Relaxed structures: SrSnO3/KTaO3 on GdScO3(001)

Each layer is strained to the substrate's lattice, and an alloy is one ordered cell. In a superlattice, the layers' middles were held while the interfaces relaxed.

A superlattice of the two layers (K11O72Sn13Sr13Ta11), relaxed in r2SCAN:
120
Lattice="5.601 0 0 0 5.601 0 0 -0.0554 48.9769" pbc="T T T"
Ta 5.598 0.001 -0.002
O 0.011 -0.001 1.972
K 2.8 -0.001 1.996
O 2.792 2.801 2.037
K 5.599 2.8 1.996
Ta 5.599 0.001 4.014
O 1.401 1.391 4.007
O 4.209 1.398 4
Ta 2.797 2.802 3.984
O 1.394 4.201 4.008
O 4.204 4.206 4.001
K 2.8 0 6.001
O 5.599 0 6.002
O 2.803 2.8 6.006
K 5.6 2.801 6.001
Ta 0 0 8.002
O 1.4 1.401 8.001
O 4.2 1.4 8.002
Ta 2.8 2.8 8.002
O 1.401 4.201 8.001
O 4.201 4.2 8.002
O 0.001 0 10.002
K 2.801 0 10.002
K 0 2.8 10.002
O 2.8 2.801 10.002
Ta 0 0 12.002
O 1.4 1.401 12.003
O 4.2 1.4 12.002
Ta 2.8 2.8 12.002
O 1.401 4.201 12.003
O 4.201 4.2 12.002
K 2.8 0 14.003
O 5.6 0 14.003
K 0 2.801 14.003
O 2.801 2.8 14.003
Ta 0 0 16
O 1.399 1.401 16.003
O 4.2 1.399 16.004
Ta 2.8 2.8 16
O 1.4 4.2 16.002
O 4.202 4.199 16.005
O 0.003 -0.001 18.002
K 2.801 -0.001 17.984
K 0 2.8 17.998
O 2.797 2.799 18.002
Ta 0 -0.001 20.011
O 1.44 1.359 20.03
O 4.203 1.401 20.007
Ta 2.802 2.8 20.01
O 1.397 4.197 20.018
O 4.16 4.239 20.019
O 5.586 -0.004 21.963
O 2.811 2.796 21.963
Sr 2.802 0.004 22.073
K 0.001 2.801 22.062
O 1.697 4.49 24.038
Sn 0.002 -0.006 24.091
O 3.91 1.102 24.067
O 1.157 1.638 24.128
Sn 2.8 2.796 24.091
O 4.445 3.952 24.164
Sr 2.797 -0.005 26.14
O 0.037 -0.012 26.162
Sr 0.009 2.795 26.156
O 2.766 2.791 26.162
Sn 0 -0.012 28.231
O 4.518 1.705 28.205
Sn 2.803 2.789 28.231
O 3.885 4.506 28.207
O 1.715 1.074 28.26
O 1.087 3.874 28.26
Sr 2.809 -0.015 30.301
O 5.551 -0.017 30.307
O 2.851 2.783 30.307
Sr 5.593 2.786 30.301
O 1.087 1.692 32.344
O 1.714 4.493 32.344
Sn 0 -0.021 32.378
O 3.887 1.065 32.412
Sn 2.8 2.779 32.378
O 4.514 3.866 32.412
O 0.056 -0.026 34.453
Sr 2.79 -0.026 34.453
Sr 0.011 2.775 34.453
O 2.745 2.775 34.453
Sn 0 -0.03 36.528
O 4.514 1.684 36.494
Sn 2.8 2.771 36.528
O 3.887 4.484 36.494
O 1.714 1.057 36.562
O 1.087 3.857 36.562
Sr 2.811 -0.034 38.603
O 5.545 -0.034 38.603
O 2.856 2.766 38.603
Sr 5.59 2.766 38.603
O 1.714 4.475 40.65
Sn 0 -0.039 40.677
O 3.887 1.048 40.714
O 1.088 1.675 40.65
Sn 2.801 2.762 40.677
O 4.515 3.848 40.713
O 0.048 -0.045 42.754
Sr 2.793 -0.045 42.753
Sr 0.009 2.755 42.752
O 2.753 2.759 42.756
Sn 0.001 -0.048 44.827
O 4.518 1.666 44.809
Sn 2.8 2.752 44.829
O 3.886 4.47 44.812
O 1.716 1.033 44.861
O 1.081 3.836 44.864
O 5.57 -0.049 46.915
O 2.837 2.748 46.89
Sr 5.596 2.745 46.911
Sr 2.804 5.545 46.91
O 1.252 1.443 48.836
O 1.498 4.294 48.832
O 4.099 1.193 48.869
O 4.353 4.044 48.865
Sn 2.8 2.746 48.966
